Relaxed structures from a DFT study of these cases:
- Si vacancy in ScSi (Cmcm)
- Sc on Si's site in ScSi (Cmcm)
- Sc vacancy in ScSi (Cmcm)
- interstitial Si in ScSi (Cmcm)
- Si on Sc's site in ScSi (Cmcm)
- interstitial Sc in ScSi (Cmcm)

They can include metastable forms and reference structures, such as a clean host or a free molecule. Learned potentials proposed many of the starting structures, and made any amorphous part.

A periodic cell (Sc49Si47), relaxed in r2SCAN:
96
Lattice="-7.9832 9.8915 0 7.9832 9.8915 0 7.9832 0 -10.9901" pbc="T T T"
Sc 7.991 1.375 -10.079
Si 3.996 4.148 -10.076
Si 7.979 4.148 -10.076
Sc 5.987 6.308 -10.057
Sc 9.954 6.336 -10.067
Si 1.992 9.098 -10.062
Si 9.982 9.099 -10.062
Si 13.971 9.104 -10.087
Sc 11.966 11.267 -10.079
Si 3.974 14.072 -10.07
Si 8.001 14.072 -10.07
Sc 5.987 16.235 -10.065
Sc 10.004 16.228 -10.067
Si 5.987 9.077 -10.049
Sc 3.895 11.291 -9.947
Sc 8.08 11.291 -9.946
Si 5.987 10.662 -8.259
Sc 5.987 13.442 -8.312
Si 5.987 0.796 -8.249
Sc 5.987 3.559 -8.24
Si 3.999 5.724 -8.227
Si 7.976 5.724 -8.227
Sc -0.007 8.515 -8.248
Sc 3.999 8.494 -8.213
Sc 7.976 8.494 -8.213
Sc 11.981 8.515 -8.248
Si 1.962 10.677 -8.211
Si 10.013 10.677 -8.21
Sc 1.988 13.458 -8.246
Sc 9.987 13.458 -8.246
Si 3.978 15.642 -8.246
Si 7.997 15.642 -8.246
Sc 4.007 1.364 -6.394
Si 3.998 4.135 -6.394
Si 7.977 4.135 -6.394
Sc 1.996 6.309 -6.412
Sc 5.987 6.302 -6.377
Si -1.996 9.079 -6.444
Si 1.996 9.063 -6.412
Si 5.987 9.079 -6.379
Si 9.979 9.063 -6.412
Sc -0.015 11.255 -6.394
Sc 4.007 11.255 -6.429
Sc 7.968 11.255 -6.429
Si 3.998 14.027 -6.429
Si 7.977 14.027 -6.429
Sc 1.996 16.2 -6.412
Sc 5.987 16.194 -6.446
Sc 1.988 3.566 -4.577
Si -0.007 5.724 -4.596
Si 3.978 5.751 -4.577
Sc -0.007 8.494 -4.61
Sc 3.998 8.515 -4.575
Sc 7.977 8.515 -4.576
Si -1.996 10.662 -4.564
Si 2.03 10.677 -4.613
Si 5.987 10.687 -4.574
Si 9.945 10.677 -4.613
Sc 2.004 13.458 -4.577
Sc 5.987 13.45 -4.583
Si 0.014 15.642 -4.577
Si 3.999 15.616 -4.596
Sc 3.998 18.386 -4.61
Sc 5.987 3.551 -4.511
Sc -4.088 11.291 -2.876
Sc 0.097 11.291 -2.877
Si 3.974 4.18 -2.753
Sc -1.996 6.308 -2.766
Sc 1.971 6.336 -2.756
Sc 5.987 6.343 -2.758
Si -1.996 9.077 -2.775
Si 1.999 9.099 -2.761
Si 0.018 14.072 -2.753
Sc 2.021 16.228 -2.756
Si 1.992 18.99 -2.761
Si -0.004 4.148 -2.747
Si 5.987 9.104 -2.736
Sc 3.983 11.267 -2.745
Sc 7.991 11.267 -2.745
Si 3.996 14.039 -2.747
Sc -1.996 3.568 -0.916
Sc 2.001 3.572 -0.916
Si -0.013 5.75 -0.916
Si 3.958 5.778 -0.916
Sc -3.999 8.52 -0.917
Sc 0.007 8.52 -0.917
Sc 3.981 8.528 -0.916
Si -5.953 10.687 -0.916
Si 1.961 10.687 -0.916
Si 5.987 10.69 -0.916
Sc -1.995 10.92 -0.917
Sc 1.991 13.464 -0.916
Sc -1.996 13.722 -0.916
Si 4.005 15.642 -0.916
Si 0.033 15.669 -0.916
Sc 0.011 18.419 -0.916

A periodic cell (Sc47Si49), relaxed in r2SCAN:
96
Lattice="-7.9832 9.8915 0 7.9832 9.8915 0 7.9832 0 -10.9901" pbc="T T T"
Sc 7.987 1.38 -10.082
Si 4 4.155 -10.065
Si 7.976 4.155 -10.065
Sc 5.988 6.315 -10.059
Sc 9.951 6.343 -10.069
Si 2.015 9.115 -10.089
Si 5.988 9.08 -10.057
Si 9.961 9.115 -10.089
Si 13.971 9.089 -10.081
Sc 4.032 11.315 -10.124
Sc 7.944 11.315 -10.124
Sc 11.972 11.272 -10.082
Si 4.03 14.096 -10.081
Si 7.946 14.096 -10.081
Sc 5.988 16.197 -10.069
Sc 10.008 16.235 -10.069
Si 5.988 0.798 -8.257
Sc 0.017 8.52 -8.261
Sc 4.001 8.53 -8.254
Sc 7.975 8.53 -8.254
Sc 11.959 8.52 -8.261
Si 2.019 10.705 -8.263
Si 5.988 10.712 -8.261
Si 9.957 10.705 -8.263
Sc 2.004 13.475 -8.256
Sc 9.972 13.475 -8.256
Sc 5.988 3.569 -8.236
Si 3.999 5.749 -8.229
Si 7.977 5.75 -8.229
Sc 5.988 13.483 -8.216
Si 3.968 15.638 -8.234
Si 8.008 15.638 -8.234
Sc 3.984 1.373 -6.434
Si 3.994 4.148 -6.403
Si 7.982 4.148 -6.403
Sc 2.014 6.328 -6.396
Sc 5.988 6.326 -6.399
Si -1.995 9.081 -6.442
Si 2.009 9.104 -6.427
Si 5.988 9.096 -6.412
Si 9.967 9.104 -6.427
Sc 0.009 11.265 -6.434
Sc 3.994 11.273 -6.406
Sc 7.982 11.272 -6.406
Si 3.979 14.039 -6.404
Si 7.997 14.039 -6.404
Sc 1.979 16.219 -6.396
Sc 5.988 16.208 -6.412
Sc 5.988 3.549 -4.567
Si 0.005 5.745 -4.58
Si 4.002 5.732 -4.561
Sc 0.011 8.506 -4.613
Sc 3.993 8.506 -4.575
Sc 7.983 8.506 -4.575
Si -1.995 10.651 -4.632
Si 1.997 10.688 -4.587
Si 5.988 10.681 -4.577
Si 9.979 10.688 -4.587
Sc 5.988 13.459 -4.581
Si -0.009 15.623 -4.561
Si 3.988 15.636 -4.58
Sc 3.982 18.398 -4.613
Sc 2.024 3.565 -4.547
Sc 1.969 13.456 -4.547
Sc -1.995 6.304 -2.767
Si -1.995 9.056 -2.799
Si 1.989 9.096 -2.756
Sc -3.971 11.26 -2.777
Sc -0.019 11.26 -2.777
Sc 3.993 11.267 -2.75
Sc 7.983 11.267 -2.75
Si 2.004 18.988 -2.756
Si 0.006 4.149 -2.747
Si 4.026 4.143 -2.688
Sc 1.99 6.326 -2.733
Sc 5.988 6.273 -2.69
Si 5.988 9.086 -2.747
Si -0.034 14.035 -2.688
Si 3.987 14.041 -2.747
Sc 2.003 16.217 -2.733
Si -1.995 12.924 -1.607
Si -1.995 10.575 -0.952
Sc -1.995 3.57 -0.917
Sc 1.968 3.582 -0.894
Si -3.973 5.749 -0.914
Si -0.017 5.749 -0.914
Si 3.967 5.779 -0.887
Sc -3.983 8.523 -0.927
Sc -0.007 8.523 -0.927
Sc 3.979 8.52 -0.917
Si -5.973 10.706 -0.93
Si 1.983 10.706 -0.93
Si 5.988 10.684 -0.92
Sc 2.025 13.473 -0.894
Si 0.025 15.671 -0.887
Sc 0.014 18.411 -0.917

A periodic cell (Sc49Si48), relaxed in r2SCAN:
97
Lattice="-7.9832 9.8915 0 7.9832 9.8915 0 7.9832 0 -10.9901" pbc="T T T"
Sc 7.975 1.381 -10.075
Si 3.988 4.158 -10.082
Si 7.937 4.151 -10.051
Sc 9.954 6.323 -10.058
Si 2.021 9.133 -10.064
Si 9.988 9.091 -10.059
Si 13.972 9.096 -10.094
Sc 11.958 11.265 -10.08
Si 3.942 14.054 -10.051
Si 8.005 14.071 -10.055
Sc 5.978 16.222 -10.063
Sc 10.01 16.245 -10.068
Sc 5.977 6.319 -10.048
Si 6.018 9.102 -10.021
Sc 8.124 11.291 -9.881
Sc 3.958 11.224 -9.665
Si 5.99 0.79 -8.261
Sc 0 8.507 -8.264
Sc 11.986 8.513 -8.252
Sc 5.988 13.451 -8.287
Sc 5.973 3.555 -8.236
Si 3.996 5.723 -8.23
Si 7.97 5.724 -8.222
Sc 4.013 8.482 -8.184
Sc 7.992 8.477 -8.199
Si 6.058 10.638 -8.186
Si 1.923 10.659 -8.168
Si 10.028 10.663 -8.193
Sc 1.973 13.461 -8.225
Sc 9.987 13.456 -8.242
Si 7.999 15.646 -8.246
Si 3.979 15.653 -8.232
Si -1.978 9.053 -6.476
Sc 4.018 1.349 -6.418
Si 3.992 4.128 -6.397
Si 7.972 4.139 -6.392
Sc 1.995 6.303 -6.415
Sc 5.988 6.301 -6.383
Si 1.996 9.034 -6.403
Si 9.979 9.034 -6.42
Sc 4.018 11.241 -6.405
Sc -0.008 11.252 -6.413
Sc 7.975 11.252 -6.41
Si 3.992 14.019 -6.426
Si 7.972 14.031 -6.431
Sc 1.995 16.194 -6.407
Sc 5.988 16.193 -6.44
Si 6.005 9.053 -6.348
Si 9.906 10.659 -4.655
Sc 1.973 3.57 -4.598
Si -0.013 5.724 -4.601
Si 3.979 5.762 -4.591
Sc 0.01 8.477 -4.624
Sc 4.003 8.513 -4.571
Sc 7.983 8.507 -4.559
Si -1.925 10.638 -4.637
Si 2.045 10.662 -4.63
Si 5.99 10.681 -4.562
Sc 5.973 13.447 -4.587
Sc 2.004 13.456 -4.581
Si 0.015 15.646 -4.576
Si 3.996 15.615 -4.592
Sc 4.013 18.373 -4.64
Sc 5.988 3.56 -4.536
Sc -4.026 11.224 -3.158
Sc 0.141 11.291 -2.942
Si -0.046 4.151 -2.772
Si 3.942 4.163 -2.772
Sc -2.006 6.319 -2.775
Sc 1.971 6.323 -2.765
Sc 5.978 6.33 -2.76
Si -1.965 9.101 -2.802
Si 2.005 9.091 -2.764
Si 0.022 14.071 -2.768
Sc 2.027 16.245 -2.755
Si 2.021 19.024 -2.76
Si 5.989 9.097 -2.728
Sc 3.975 11.265 -2.743
Sc 7.975 11.273 -2.748
Si 3.987 14.05 -2.741
Sc -2.011 3.575 -0.916
Sc 1.857 3.663 -0.916
Si -3.98 5.779 -0.916
Si -0.043 5.751 -0.916
Si 3.946 5.772 -0.916
Sc 0.027 8.488 -0.917
Sc 3.977 8.522 -0.916
Sc -3.958 8.608 -0.917
Si 1.936 10.684 -0.916
Si 5.984 10.688 -0.916
Si -5.961 10.774 -0.917
Sc -1.799 10.91 -0.917
Si -3.994 12.183 -0.917
Sc 1.977 13.46 -0.916
Sc -1.941 13.747 -0.916
Si 0.046 15.677 -0.916
Sc 0.016 18.42 -0.916
